Relaxed structures from a DFT study of these cases:
- HfCl4 adsorbed on a full inhibitor layer of (dimethylamino)trimethylsilane (bound by SiMe3(NMe2) → SiC5H14N* + ½ H2; 1.9 per nm²) on bare Ru(0001)
- the reaction HfCl4 → HfCl3* + Cl* at a full inhibitor layer of (dimethylamino)trimethylsilane (bound by SiMe3(NMe2) → SiC5H14N* + ½ H2; 1.9 per nm²) on bare Ru(0001)
- the reaction [C5H14NSi]* + HfCl4 → Cl* + [C5H14NSi]HfCl3* at a full inhibitor layer of (dimethylamino)trimethylsilane (bound by SiMe3(NMe2) → SiC5H14N* + ½ H2; 1.9 per nm²) on bare Ru(0001)
- HfCl4 adsorbed on a full inhibitor layer of (dimethylamino)trimethylsilane (bound by SiMe3(NMe2) → SiC5H14N* + ½ H2; 1.9 per nm²), less one molecule per cell, on bare Ru(0001)
- the reaction HfCl4 → HfCl3* + Cl* at a full inhibitor layer of (dimethylamino)trimethylsilane (bound by SiMe3(NMe2) → SiC5H14N* + ½ H2; 1.9 per nm²), less one molecule per cell, on bare Ru(0001)

They can include metastable forms and reference structures, such as a clean host or a free molecule. Learned potentials proposed many of the starting structures, and made any amorphous part.

A slab (C10Cl4H28HfN2Ru100Si2), relaxed in r2SCAN+rVV10 with the first 50 atoms held:
147
Lattice="13.485 0 0 -6.7425 11.6784 0 0 0 25" pbc="T T F"
Ru 0 1.557 6
Ru 2.697 1.557 6
Ru 5.394 1.557 6
Ru 8.091 1.557 6
Ru 10.788 1.557 6
Ru -1.349 3.893 6
Ru 1.348 3.893 6
Ru 4.045 3.893 6
Ru 6.742 3.893 6
Ru 9.439 3.893 6
Ru -2.697 6.229 6
Ru 0 6.229 6
Ru 2.697 6.229 6
Ru 5.394 6.229 6
Ru 8.091 6.229 6
Ru -4.046 8.564 6
Ru -1.349 8.564 6
Ru 1.348 8.564 6
Ru 4.045 8.564 6
Ru 6.742 8.564 6
Ru -5.394 10.9 6
Ru -2.697 10.9 6
Ru 0 10.9 6
Ru 2.697 10.9 6
Ru 5.394 10.9 6
Ru 1.348 0.779 8.126
Ru 4.045 0.779 8.126
Ru 6.742 0.779 8.126
Ru 9.439 0.779 8.126
Ru 12.136 0.779 8.126
Ru 0 3.114 8.126
Ru 2.697 3.114 8.126
Ru 5.394 3.114 8.126
Ru 8.091 3.114 8.126
Ru 10.788 3.114 8.126
Ru -1.349 5.45 8.126
Ru 1.348 5.45 8.126
Ru 4.045 5.45 8.126
Ru 6.742 5.45 8.126
Ru 9.439 5.45 8.126
Ru -2.697 7.786 8.126
Ru 0 7.786 8.126
Ru 2.697 7.786 8.126
Ru 5.394 7.786 8.126
Ru 8.091 7.786 8.126
Ru -4.046 10.121 8.126
Ru -1.349 10.121 8.126
Ru 1.348 10.121 8.126
Ru 4.045 10.121 8.126
Ru 6.742 10.121 8.126
Ru 0.002 1.566 10.246
Ru 2.691 1.564 10.249
Ru 9.433 3.888 10.247
Ru -2.69 6.233 10.213
Ru 0.006 6.22 10.25
Ru 5.389 6.233 10.235
Ru -1.34 8.567 10.244
Ru 4.041 8.564 10.249
Ru 5.396 1.563 10.252
Ru 8.086 1.56 10.251
Ru 10.779 1.552 10.256
Ru -1.341 3.891 10.259
Ru 1.344 3.887 10.262
Ru 4.051 3.897 10.252
Ru 6.755 3.896 10.273
Ru 2.688 6.225 10.262
Ru 8.085 6.227 10.265
Ru -4.047 8.553 10.264
Ru 1.349 8.571 10.261
Ru 6.74 8.559 10.267
Ru -5.397 10.911 10.251
Ru -2.687 10.891 10.25
Ru 0.006 10.893 10.252
Ru 2.688 10.892 10.259
Ru 5.392 10.897 10.261
Ru 1.337 0.744 12.324
Ru 4.055 0.784 12.277
Ru 6.719 0.804 12.274
Ru 9.463 0.768 12.286
Ru 12.104 0.757 12.277
Ru 2.727 3.125 12.315
Ru 5.387 3.083 12.282
Ru 10.786 3.126 12.288
Ru 6.667 5.449 12.34
Ru 9.506 5.449 12.304
Ru -1.366 5.455 12.28
Ru 1.353 5.463 12.29
Ru 4.004 5.483 12.29
Ru -2.68 7.747 12.279
Ru -0.006 7.754 12.309
Ru 2.709 7.759 12.289
Ru 5.343 7.808 12.294
Ru -4.041 10.129 12.277
Ru -1.377 10.141 12.325
Ru 4.067 10.128 12.293
Ru 6.712 10.119 12.293
Ru -0.011 3.103 12.39
Ru 8.099 3.103 12.386
Ru 8.097 7.815 12.364
Ru 1.345 10.123 12.387
C 1.266 0.304 14.411
H 3.018 3.529 14.416
H 0.206 7.287 14.395
C -1.72 10.394 14.415
H 9.161 0.35 14.592
H 11.263 3.099 14.62
Hf 8.536 5.593 14.635
N 1.316 10.215 14.65
H 7.393 0.551 14.746
N -0.099 3.011 14.653
Cl 6.023 5.558 14.727
H -6.327 11.35 14.71
H -1.842 11.446 14.718
H 11.941 1.452 14.789
Cl 8.269 8.084 14.827
H -2.613 9.851 14.764
H -4.568 11.464 14.759
Cl 8.269 3.119 14.897
H 0.967 4.836 14.868
H -0.807 4.99 14.853
H 2.381 8.393 14.9
H 3.387 9.85 14.883
C -1.418 2.502 15.081
C 1.505 11.618 15.056
C 0.032 4.378 15.203
C 2.433 9.434 15.227
Si 1.21 1.919 15.307
C 2.816 2.874 15.29
C -0.268 7.772 15.275
Si -0.289 9.633 15.305
H 3.665 2.19 15.368
H -1.286 7.381 15.353
H 8.366 0.033 16.143
H 2.854 3.558 16.144
H 0.304 7.392 16.129
H 11.94 2.593 16.167
H 0 4.369 16.301
Cl 10.212 5.605 16.341
H 2.413 9.472 16.325
C 0.802 1.617 17.117
C -0.346 10.129 17.116
H -0.053 0.951 17.242
H -0.463 11.207 17.25
H 1.662 1.125 17.579
H -1.222 9.649 17.563
H 0.61 2.532 17.683
H 0.525 9.806 17.691

A slab (C10Cl4H28HfN2Ru100Si2), relaxed in r2SCAN+rVV10 with the first 50 atoms held:
147
Lattice="13.485 0 0 -6.7425 11.6784 0 0 0 25" pbc="T T F"
Ru 0 1.557 6
Ru 2.697 1.557 6
Ru 5.394 1.557 6
Ru 8.091 1.557 6
Ru 10.788 1.557 6
Ru -1.349 3.893 6
Ru 1.348 3.893 6
Ru 4.045 3.893 6
Ru 6.742 3.893 6
Ru 9.439 3.893 6
Ru -2.697 6.229 6
Ru 0 6.229 6
Ru 2.697 6.229 6
Ru 5.394 6.229 6
Ru 8.091 6.229 6
Ru -4.046 8.564 6
Ru -1.349 8.564 6
Ru 1.348 8.564 6
Ru 4.045 8.564 6
Ru 6.742 8.564 6
Ru -5.394 10.9 6
Ru -2.697 10.9 6
Ru 0 10.9 6
Ru 2.697 10.9 6
Ru 5.394 10.9 6
Ru 1.348 0.779 8.126
Ru 4.045 0.779 8.126
Ru 6.742 0.779 8.126
Ru 9.439 0.779 8.126
Ru 12.136 0.779 8.126
Ru 0 3.114 8.126
Ru 2.697 3.114 8.126
Ru 5.394 3.114 8.126
Ru 8.091 3.114 8.126
Ru 10.788 3.114 8.126
Ru -1.349 5.45 8.126
Ru 1.348 5.45 8.126
Ru 4.045 5.45 8.126
Ru 6.742 5.45 8.126
Ru 9.439 5.45 8.126
Ru -2.697 7.786 8.126
Ru 0 7.786 8.126
Ru 2.697 7.786 8.126
Ru 5.394 7.786 8.126
Ru 8.091 7.786 8.126
Ru -4.046 10.121 8.126
Ru -1.349 10.121 8.126
Ru 1.348 10.121 8.126
Ru 4.045 10.121 8.126
Ru 6.742 10.121 8.126
Ru 0.008 1.567 10.249
Ru 2.692 1.564 10.238
Ru 5.393 1.57 10.25
Ru 10.777 1.56 10.25
Ru 4.043 3.892 10.25
Ru -2.692 6.233 10.213
Ru 0.004 6.225 10.246
Ru 5.388 6.236 10.236
Ru -1.341 8.564 10.229
Ru -5.384 10.906 10.248
Ru 8.096 1.557 10.254
Ru -1.34 3.886 10.264
Ru 1.345 3.884 10.261
Ru 6.753 3.892 10.269
Ru 9.433 3.894 10.255
Ru 2.69 6.223 10.263
Ru 8.089 6.225 10.268
Ru -4.047 8.557 10.261
Ru 1.343 8.57 10.257
Ru 4.044 8.567 10.253
Ru 6.742 8.554 10.262
Ru -2.7 10.886 10.257
Ru 0.006 10.889 10.25
Ru 2.687 10.898 10.262
Ru 5.388 10.892 10.251
Ru 12.126 0.748 12.294
Ru 1.307 0.753 12.333
Ru 4.034 0.766 12.303
Ru 6.715 0.778 12.285
Ru 9.456 0.773 12.287
Ru 2.72 3.117 12.289
Ru 5.354 3.115 12.287
Ru 10.784 3.127 12.294
Ru 6.667 5.441 12.335
Ru -1.354 5.476 12.287
Ru 1.341 5.463 12.296
Ru 4.003 5.462 12.292
Ru 9.512 5.455 12.311
Ru -2.671 7.783 12.289
Ru -0.018 7.758 12.284
Ru 2.704 7.767 12.29
Ru 5.342 7.804 12.294
Ru -4.023 10.105 12.292
Ru 4.038 10.101 12.286
Ru 6.736 10.133 12.301
Ru -1.355 10.168 12.33
Ru 0.013 3.135 12.409
Ru 8.114 3.105 12.381
Ru 8.096 7.813 12.367
Ru 1.367 10.086 12.412
C 0.057 0.19 14.025
C -1.17 11.507 14.03
H 12.413 0.432 14.162
H 6.358 0.667 14.175
H 4.663 0.29 14.471
H 6.862 10.844 14.463
Hf 8.494 5.588 14.643
N 0.014 3.053 14.715
Cl 5.996 5.49 14.728
N 1.303 10.043 14.724
H 11.454 2.453 14.816
H -1.753 4.207 14.776
H -1.159 7.94 14.837
Cl 8.163 8.075 14.829
H 8.632 0.406 14.881
H 3.076 2.009 14.912
Cl 8.309 3.086 14.888
H 0.4 5.113 14.945
H 1.2 7.926 14.913
H 2.837 8.603 14.929
H 3.221 10.912 14.854
H 1.853 4.097 14.96
C -1.381 3.259 15.172
C 2.209 11.1 15.23
Si 0.65 1.444 15.286
C 0.815 4.159 15.29
C 1.806 8.76 15.268
Si -0.421 10.316 15.273
C -1.303 8.711 15.6
H -2.381 8.905 15.636
C 2.467 1.529 15.682
H 2.824 0.5 15.795
H -1.442 3.31 16.265
H 2.237 11.105 16.327
H 0.774 4.142 16.389
Cl 10.058 5.706 16.436
H 1.801 8.773 16.368
H 2.624 2.044 16.635
H -1.011 8.299 16.572
H 6.784 0.55 16.834
H 12.226 0.854 16.812
C -0.185 1.024 16.913
C -0.367 11.22 16.916
H 0.261 0.101 17.294
H -1.394 11.309 17.285
H -0.033 1.796 17.672
H 0.2 10.677 17.677

A slab (C10H28N2Ru100Si2), relaxed in r2SCAN+rVV10 with the first 50 atoms held:
142
Lattice="13.485 0 0 -6.7425 11.6784 0 0 0 25" pbc="T T F"
Ru 0 1.557 6
Ru 2.697 1.557 6
Ru 5.394 1.557 6
Ru 8.091 1.557 6
Ru 10.788 1.557 6
Ru -1.349 3.893 6
Ru 1.348 3.893 6
Ru 4.045 3.893 6
Ru 6.742 3.893 6
Ru 9.439 3.893 6
Ru -2.697 6.229 6
Ru 0 6.229 6
Ru 2.697 6.229 6
Ru 5.394 6.229 6
Ru 8.091 6.229 6
Ru -4.046 8.564 6
Ru -1.349 8.564 6
Ru 1.348 8.564 6
Ru 4.045 8.564 6
Ru 6.742 8.564 6
Ru -5.394 10.9 6
Ru -2.697 10.9 6
Ru 0 10.9 6
Ru 2.697 10.9 6
Ru 5.394 10.9 6
Ru 1.348 0.779 8.126
Ru 4.045 0.779 8.126
Ru 6.742 0.779 8.126
Ru 9.439 0.779 8.126
Ru 12.136 0.779 8.126
Ru 0 3.114 8.126
Ru 2.697 3.114 8.126
Ru 5.394 3.114 8.126
Ru 8.091 3.114 8.126
Ru 10.788 3.114 8.126
Ru -1.349 5.45 8.126
Ru 1.348 5.45 8.126
Ru 4.045 5.45 8.126
Ru 6.742 5.45 8.126
Ru 9.439 5.45 8.126
Ru -2.697 7.786 8.126
Ru 0 7.786 8.126
Ru 2.697 7.786 8.126
Ru 5.394 7.786 8.126
Ru 8.091 7.786 8.126
Ru -4.046 10.121 8.126
Ru -1.349 10.121 8.126
Ru 1.348 10.121 8.126
Ru 4.045 10.121 8.126
Ru 6.742 10.121 8.126
Ru 2.695 1.565 10.24
Ru 5.395 1.568 10.245
Ru 8.095 1.559 10.245
Ru 6.741 3.893 10.247
Ru -0.002 6.226 10.248
Ru -1.346 8.559 10.226
Ru 4.045 8.566 10.248
Ru -2.698 10.888 10.249
Ru 0.008 10.888 10.249
Ru 5.386 10.891 10.245
Ru 0.006 1.568 10.252
Ru 10.776 1.561 10.252
Ru -1.34 3.887 10.259
Ru 1.347 3.887 10.264
Ru 4.045 3.894 10.256
Ru 9.438 3.897 10.261
Ru -2.699 6.226 10.252
Ru 2.695 6.227 10.257
Ru 5.394 6.231 10.251
Ru 8.092 6.23 10.252
Ru -4.05 8.565 10.251
Ru 1.341 8.571 10.26
Ru 6.741 8.557 10.259
Ru -5.385 10.908 10.256
Ru 2.688 10.896 10.258
Ru 12.125 0.747 12.293
Ru 1.3 0.76 12.336
Ru 4.04 0.767 12.3
Ru 6.721 0.798 12.299
Ru 9.44 0.802 12.295
Ru 2.721 3.12 12.296
Ru 8.097 3.125 12.303
Ru 10.749 3.125 12.298
Ru 5.383 3.153 12.301
Ru 4.046 5.449 12.306
Ru 6.741 5.442 12.305
Ru -1.362 5.48 12.291
Ru 1.355 5.47 12.294
Ru 9.441 5.457 12.304
Ru -2.705 7.786 12.299
Ru -0.02 7.76 12.289
Ru 2.712 7.766 12.295
Ru 5.387 7.777 12.307
Ru 8.098 7.782 12.305
Ru -4.044 10.08 12.301
Ru 4.042 10.093 12.287
Ru 6.759 10.112 12.319
Ru -1.354 10.167 12.331
Ru 0.009 3.145 12.407
Ru 1.372 10.093 12.412
C 0.052 0.227 14.035
C -1.177 11.516 14.026
H 12.399 0.449 14.156
H 6.34 0.693 14.171
H 4.649 0.291 14.464
H 6.871 10.882 14.473
N -0.012 3.106 14.725
N 1.315 10.088 14.729
H 11.419 2.548 14.834
H -1.76 4.293 14.808
H -1.112 7.952 14.845
H 3.218 10.99 14.849
H 8.613 0.462 14.876
H 3.049 2.056 14.924
H 0.413 5.162 14.93
H 1.246 7.972 14.926
H 2.871 8.672 14.935
H 1.846 4.122 14.95
C -1.398 3.336 15.199
C 2.205 11.161 15.231
Si 0.621 1.492 15.288
C 0.812 4.204 15.285
C 1.84 8.815 15.278
Si -0.412 10.34 15.265
C -1.266 8.72 15.609
H -2.345 8.904 15.641
C 2.438 1.578 15.694
H 2.794 0.548 15.802
H -1.443 3.365 16.295
H 2.238 11.166 16.328
H 0.778 4.199 16.384
H 1.839 8.833 16.378
H 2.595 2.091 16.647
H -0.959 8.325 16.582
H 6.764 0.57 16.847
H 12.194 0.906 16.814
C -0.218 1.078 16.918
C -0.374 11.233 16.918
H 0.227 0.156 17.303
H -1.402 11.308 17.285
H -0.069 1.85 17.678
H 0.2 10.692 17.676

A slab (C10Cl4H28HfN2Ru100Si2), relaxed in r2SCAN+rVV10 with the first 50 atoms held:
147
Lattice="13.485 0 0 -6.7425 11.6784 0 0 0 25" pbc="T T F"
Ru 0 1.557 6
Ru 2.697 1.557 6
Ru 5.394 1.557 6
Ru 8.091 1.557 6
Ru 10.788 1.557 6
Ru -1.349 3.893 6
Ru 1.348 3.893 6
Ru 4.045 3.893 6
Ru 6.742 3.893 6
Ru 9.439 3.893 6
Ru -2.697 6.229 6
Ru 0 6.229 6
Ru 2.697 6.229 6
Ru 5.394 6.229 6
Ru 8.091 6.229 6
Ru -4.046 8.564 6
Ru -1.349 8.564 6
Ru 1.348 8.564 6
Ru 4.045 8.564 6
Ru 6.742 8.564 6
Ru -5.394 10.9 6
Ru -2.697 10.9 6
Ru 0 10.9 6
Ru 2.697 10.9 6
Ru 5.394 10.9 6
Ru 1.348 0.779 8.126
Ru 4.045 0.779 8.126
Ru 6.742 0.779 8.126
Ru 9.439 0.779 8.126
Ru 12.136 0.779 8.126
Ru 0 3.114 8.126
Ru 2.697 3.114 8.126
Ru 5.394 3.114 8.126
Ru 8.091 3.114 8.126
Ru 10.788 3.114 8.126
Ru -1.349 5.45 8.126
Ru 1.348 5.45 8.126
Ru 4.045 5.45 8.126
Ru 6.742 5.45 8.126
Ru 9.439 5.45 8.126
Ru -2.697 7.786 8.126
Ru 0 7.786 8.126
Ru 2.697 7.786 8.126
Ru 5.394 7.786 8.126
Ru 8.091 7.786 8.126
Ru -4.046 10.121 8.126
Ru -1.349 10.121 8.126
Ru 1.348 10.121 8.126
Ru 4.045 10.121 8.126
Ru 6.742 10.121 8.126
Ru 0.004 1.568 10.246
Ru 8.089 1.559 10.239
Ru -1.345 3.89 10.247
Ru 9.436 3.887 10.22
Ru -2.696 6.238 10.225
Ru -1.344 8.563 10.242
Ru 4.04 8.571 10.247
Ru -2.686 10.892 10.249
Ru 0.01 10.894 10.248
Ru 2.69 1.563 10.258
Ru 5.395 1.563 10.256
Ru 10.786 1.554 10.254
Ru 1.344 3.89 10.262
Ru 4.049 3.895 10.252
Ru 6.748 3.899 10.255
Ru 0.005 6.225 10.252
Ru 2.684 6.222 10.252
Ru 5.403 6.228 10.258
Ru 8.085 6.23 10.277
Ru -4.044 8.546 10.266
Ru 1.341 8.58 10.278
Ru 6.739 8.557 10.273
Ru -5.4 10.912 10.253
Ru 2.686 10.888 10.26
Ru 5.388 10.898 10.263
Ru 1.337 0.749 12.329
Ru 4.056 0.782 12.28
Ru 6.739 0.828 12.272
Ru 9.465 0.796 12.284
Ru 12.106 0.765 12.278
Ru 2.72 3.118 12.319
Ru 5.408 3.084 12.28
Ru 8.111 3.099 12.292
Ru 10.757 3.122 12.288
Ru 9.506 5.417 12.321
Ru -1.365 5.461 12.281
Ru 1.315 5.454 12.283
Ru 4.024 5.465 12.289
Ru -2.681 7.744 12.293
Ru -0.02 7.764 12.306
Ru 2.699 7.771 12.299
Ru 5.359 7.805 12.313
Ru -4.032 10.13 12.274
Ru -1.384 10.141 12.318
Ru 6.704 10.133 12.289
Ru 4.059 10.162 12.297
Ru -0.015 3.113 12.388
Ru 6.717 5.391 12.383
Ru 8.101 7.85 12.396
Ru 1.324 10.163 12.406
H 3.073 3.634 14.321
Cl 4.01 6.976 14.259
C 1.293 0.402 14.436
C -1.829 10.451 14.38
H 0.288 7.463 14.464
H 8.927 0.644 14.628
H 7.146 0.756 14.626
Hf 8.608 6.046 14.574
N -0.083 3.081 14.661
H 11.279 3.113 14.681
H -2.713 9.891 14.726
N 1.189 10.447 14.692
H -6.308 11.47 14.75
H -1.982 11.506 14.667
H 12.001 1.49 14.841
H 0.949 4.93 14.834
H -0.826 5.051 14.832
H -4.549 11.55 14.782
Cl 6.551 4.846 14.9
Cl 8.097 8.407 14.862
H 3.273 10.183 14.932
C 8.005 0.2 15.035
C -1.379 2.542 15.128
C 2.857 3.003 15.214
C 0.026 4.458 15.184
H 2.31 8.721 15.182
Si 1.263 2.029 15.297
H 3.712 2.332 15.329
C -0.252 7.909 15.323
Si -0.385 9.768 15.319
H -1.247 7.457 15.355
C 2.338 9.792 15.354
H 2.889 3.729 16.036
H 8.017 0.348 16.124
H -1.47 2.634 16.218
H 0.299 7.572 16.208
H 0.009 4.468 16.284
Cl 10.101 5.532 16.355
H 2.334 9.993 16.433
C 0.939 1.771 17.131
C -0.536 10.284 17.121
H -0.743 11.35 17.239
H 0.099 1.097 17.312
H -1.385 9.742 17.548
H 1.826 1.3 17.566
H 0.761 2.696 17.685
H 0.34 10.036 17.725

A slab (C10Cl4H28HfN2Ru100Si2), relaxed in r2SCAN+rVV10 with the first 50 atoms held:
147
Lattice="13.485 0 0 -6.7425 11.6784 0 0 0 25" pbc="T T F"
Ru 0 1.557 6
Ru 2.697 1.557 6
Ru 5.394 1.557 6
Ru 8.091 1.557 6
Ru 10.788 1.557 6
Ru -1.349 3.893 6
Ru 1.348 3.893 6
Ru 4.045 3.893 6
Ru 6.742 3.893 6
Ru 9.439 3.893 6
Ru -2.697 6.229 6
Ru 0 6.229 6
Ru 2.697 6.229 6
Ru 5.394 6.229 6
Ru 8.091 6.229 6
Ru -4.046 8.564 6
Ru -1.349 8.564 6
Ru 1.348 8.564 6
Ru 4.045 8.564 6
Ru 6.742 8.564 6
Ru -5.394 10.9 6
Ru -2.697 10.9 6
Ru 0 10.9 6
Ru 2.697 10.9 6
Ru 5.394 10.9 6
Ru 1.348 0.779 8.126
Ru 4.045 0.779 8.126
Ru 6.742 0.779 8.126
Ru 9.439 0.779 8.126
Ru 12.136 0.779 8.126
Ru 0 3.114 8.126
Ru 2.697 3.114 8.126
Ru 5.394 3.114 8.126
Ru 8.091 3.114 8.126
Ru 10.788 3.114 8.126
Ru -1.349 5.45 8.126
Ru 1.348 5.45 8.126
Ru 4.045 5.45 8.126
Ru 6.742 5.45 8.126
Ru 9.439 5.45 8.126
Ru -2.697 7.786 8.126
Ru 0 7.786 8.126
Ru 2.697 7.786 8.126
Ru 5.394 7.786 8.126
Ru 8.091 7.786 8.126
Ru -4.046 10.121 8.126
Ru -1.349 10.121 8.126
Ru 1.348 10.121 8.126
Ru 4.045 10.121 8.126
Ru 6.742 10.121 8.126
Ru 0.005 1.569 10.249
Ru 2.691 1.568 10.236
Ru 8.095 1.556 10.245
Ru 10.78 1.561 10.25
Ru 4.043 3.888 10.245
Ru 6.751 3.895 10.249
Ru 9.434 3.889 10.231
Ru -2.694 6.241 10.221
Ru -1.343 8.56 10.231
Ru 4.044 8.574 10.249
Ru -5.387 10.909 10.248
Ru 5.393 1.567 10.252
Ru -1.344 3.886 10.255
Ru 1.346 3.887 10.258
Ru 0.003 6.231 10.251
Ru 2.69 6.222 10.253
Ru 5.404 6.23 10.257
Ru 8.088 6.233 10.279
Ru -4.043 8.549 10.265
Ru 1.336 8.579 10.279
Ru 6.743 8.554 10.275
Ru -2.7 10.888 10.255
Ru 0.01 10.891 10.252
Ru 2.687 10.892 10.261
Ru 5.382 10.893 10.251
Ru 1.3 0.762 12.334
Ru 4.034 0.767 12.301
Ru 6.716 0.805 12.29
Ru 9.453 0.798 12.293
Ru 12.125 0.76 12.298
Ru 2.717 3.104 12.284
Ru 5.372 3.115 12.282
Ru 8.127 3.1 12.296
Ru 10.756 3.125 12.297
Ru 4.018 5.443 12.291
Ru 9.515 5.42 12.317
Ru -1.359 5.476 12.29
Ru 1.309 5.459 12.29
Ru -2.672 7.781 12.303
Ru -0.026 7.768 12.293
Ru 2.696 7.772 12.302
Ru 5.36 7.792 12.311
Ru -4.023 10.106 12.286
Ru 4.032 10.134 12.285
Ru 6.731 10.147 12.289
Ru -1.362 10.169 12.326
Ru 0.024 3.144 12.4
Ru 6.715 5.383 12.379
Ru 8.106 7.846 12.4
Ru 1.363 10.13 12.431
C 0.045 0.252 14.039
C -1.254 11.551 14.001
H 12.402 0.509 14.168
H 6.248 0.735 14.153
Cl 4.043 6.939 14.253
H 4.56 0.32 14.425
H 6.837 10.913 14.487
Hf 8.556 6.014 14.569
N 0.134 3.146 14.703
H 8.311 0.748 14.833
H 2.09 3.988 14.847
H -1.483 4.499 14.822
H 0.756 5.163 14.796
H -0.933 7.965 14.835
N 1.262 10.312 14.771
H 3.041 11.444 14.836
H 11.524 2.798 14.9
Cl 6.525 4.755 14.871
Cl 8.128 8.39 14.881
H 3.103 1.914 14.984
H 1.47 8.222 15.08
C -1.204 3.52 15.22
C 1.072 4.184 15.188
H 2.964 9.157 15.209
C 2.016 11.507 15.219
Si 0.645 1.499 15.298
Si -0.484 10.41 15.271
C 1.899 9.156 15.44
C -1.203 8.721 15.58
H -2.295 8.796 15.56
C 2.455 1.467 15.74
H 2.745 0.416 15.848
H -1.205 3.583 16.314
H 1.061 4.243 16.286
H 2.055 11.56 16.314
Cl 9.899 5.515 16.463
H 1.782 9.222 16.532
H -0.913 8.359 16.571
H 2.628 1.963 16.699
H 12.141 1.059 16.772
H 6.456 0.673 16.857
C -0.263 1.145 16.902
C -0.576 11.301 16.921
H 0.101 0.19 17.292
H -1.614 11.267 17.267
H -0.073 1.902 17.668
H 0.033 10.822 17.693

A slab (C10H28N2Ru100Si2), relaxed in r2SCAN+rVV10 with the first 50 atoms held:
142
Lattice="13.485 0 0 -6.7425 11.6784 0 0 0 25" pbc="T T F"
Ru 0 1.557 6
Ru 2.697 1.557 6
Ru 5.394 1.557 6
Ru 8.091 1.557 6
Ru 10.788 1.557 6
Ru -1.349 3.893 6
Ru 1.348 3.893 6
Ru 4.045 3.893 6
Ru 6.742 3.893 6
Ru 9.439 3.893 6
Ru -2.697 6.229 6
Ru 0 6.229 6
Ru 2.697 6.229 6
Ru 5.394 6.229 6
Ru 8.091 6.229 6
Ru -4.046 8.564 6
Ru -1.349 8.564 6
Ru 1.348 8.564 6
Ru 4.045 8.564 6
Ru 6.742 8.564 6
Ru -5.394 10.9 6
Ru -2.697 10.9 6
Ru 0 10.9 6
Ru 2.697 10.9 6
Ru 5.394 10.9 6
Ru 1.348 0.779 8.126
Ru 4.045 0.779 8.126
Ru 6.742 0.779 8.126
Ru 9.439 0.779 8.126
Ru 12.136 0.779 8.126
Ru 0 3.114 8.126
Ru 2.697 3.114 8.126
Ru 5.394 3.114 8.126
Ru 8.091 3.114 8.126
Ru 10.788 3.114 8.126
Ru -1.349 5.45 8.126
Ru 1.348 5.45 8.126
Ru 4.045 5.45 8.126
Ru 6.742 5.45 8.126
Ru 9.439 5.45 8.126
Ru -2.697 7.786 8.126
Ru 0 7.786 8.126
Ru 2.697 7.786 8.126
Ru 5.394 7.786 8.126
Ru 8.091 7.786 8.126
Ru -4.046 10.121 8.126
Ru -1.349 10.121 8.126
Ru 1.348 10.121 8.126
Ru 4.045 10.121 8.126
Ru 6.742 10.121 8.126
Ru 2.695 1.564 10.241
Ru 5.395 1.568 10.247
Ru 8.095 1.559 10.246
Ru 6.741 3.893 10.247
Ru -0.002 6.226 10.249
Ru -1.346 8.558 10.224
Ru 4.045 8.566 10.248
Ru -2.698 10.888 10.249
Ru 0.008 10.888 10.249
Ru 5.386 10.892 10.245
Ru 0.005 1.569 10.252
Ru 10.776 1.562 10.253
Ru -1.341 3.888 10.26
Ru 1.348 3.887 10.262
Ru 4.045 3.895 10.256
Ru 9.438 3.897 10.261
Ru -2.7 6.227 10.252
Ru 2.696 6.229 10.258
Ru 5.394 6.231 10.251
Ru 8.092 6.23 10.252
Ru -4.05 8.565 10.251
Ru 1.341 8.571 10.261
Ru 6.741 8.557 10.259
Ru -5.385 10.908 10.256
Ru 2.688 10.895 10.256
Ru 12.126 0.75 12.294
Ru 1.299 0.761 12.336
Ru 4.039 0.766 12.302
Ru 6.721 0.798 12.299
Ru 9.441 0.803 12.295
Ru 2.724 3.12 12.295
Ru 8.098 3.126 12.303
Ru 10.749 3.125 12.299
Ru 5.382 3.154 12.302
Ru 4.047 5.449 12.305
Ru 6.742 5.441 12.305
Ru -1.362 5.48 12.292
Ru 1.355 5.47 12.296
Ru 9.44 5.457 12.304
Ru -2.705 7.786 12.298
Ru -0.019 7.763 12.289
Ru 2.711 7.767 12.294
Ru 5.387 7.778 12.307
Ru 8.098 7.781 12.306
Ru -4.045 10.08 12.301
Ru 4.044 10.092 12.287
Ru 6.759 10.112 12.318
Ru -1.354 10.164 12.33
Ru 0.012 3.146 12.406
Ru 1.375 10.097 12.415
C 0.048 0.229 14.036
C -1.18 11.505 14.027
H 12.396 0.454 14.157
H 6.334 0.681 14.173
H 4.646 0.277 14.467
H 6.866 10.884 14.473
N 0.014 3.115 14.724
N 1.328 10.123 14.73
H 11.432 2.612 14.846
H -1.701 4.347 14.818
H -1.008 7.909 14.818
H 3.19 11.11 14.837
H 8.535 0.521 14.864
H 3.057 2.01 14.94
H 1.899 4.083 14.939
H 0.496 5.163 14.903
H 1.35 8.008 14.943
H 2.941 8.78 14.965
C -1.362 3.381 15.207
C 2.172 11.237 15.222
Si 0.62 1.49 15.292
C 0.867 4.197 15.27
C 1.901 8.88 15.296
Si -0.407 10.322 15.258
C -1.208 8.669 15.579
H -2.295 8.807 15.593
C 2.435 1.541 15.707
H 2.771 0.504 15.813
H -1.399 3.412 16.303
H 2.21 11.25 16.319
H 0.832 4.207 16.369
H 1.886 8.906 16.396
H -0.901 8.284 16.557
H 2.601 2.049 16.662
H 12.167 0.949 16.803
H 6.673 0.549 16.867
C -0.241 1.093 16.915
C -0.41 11.192 16.925
H 0.177 0.158 17.302
H -1.439 11.205 17.296
H -0.077 1.86 17.677
H 0.194 10.67 17.672
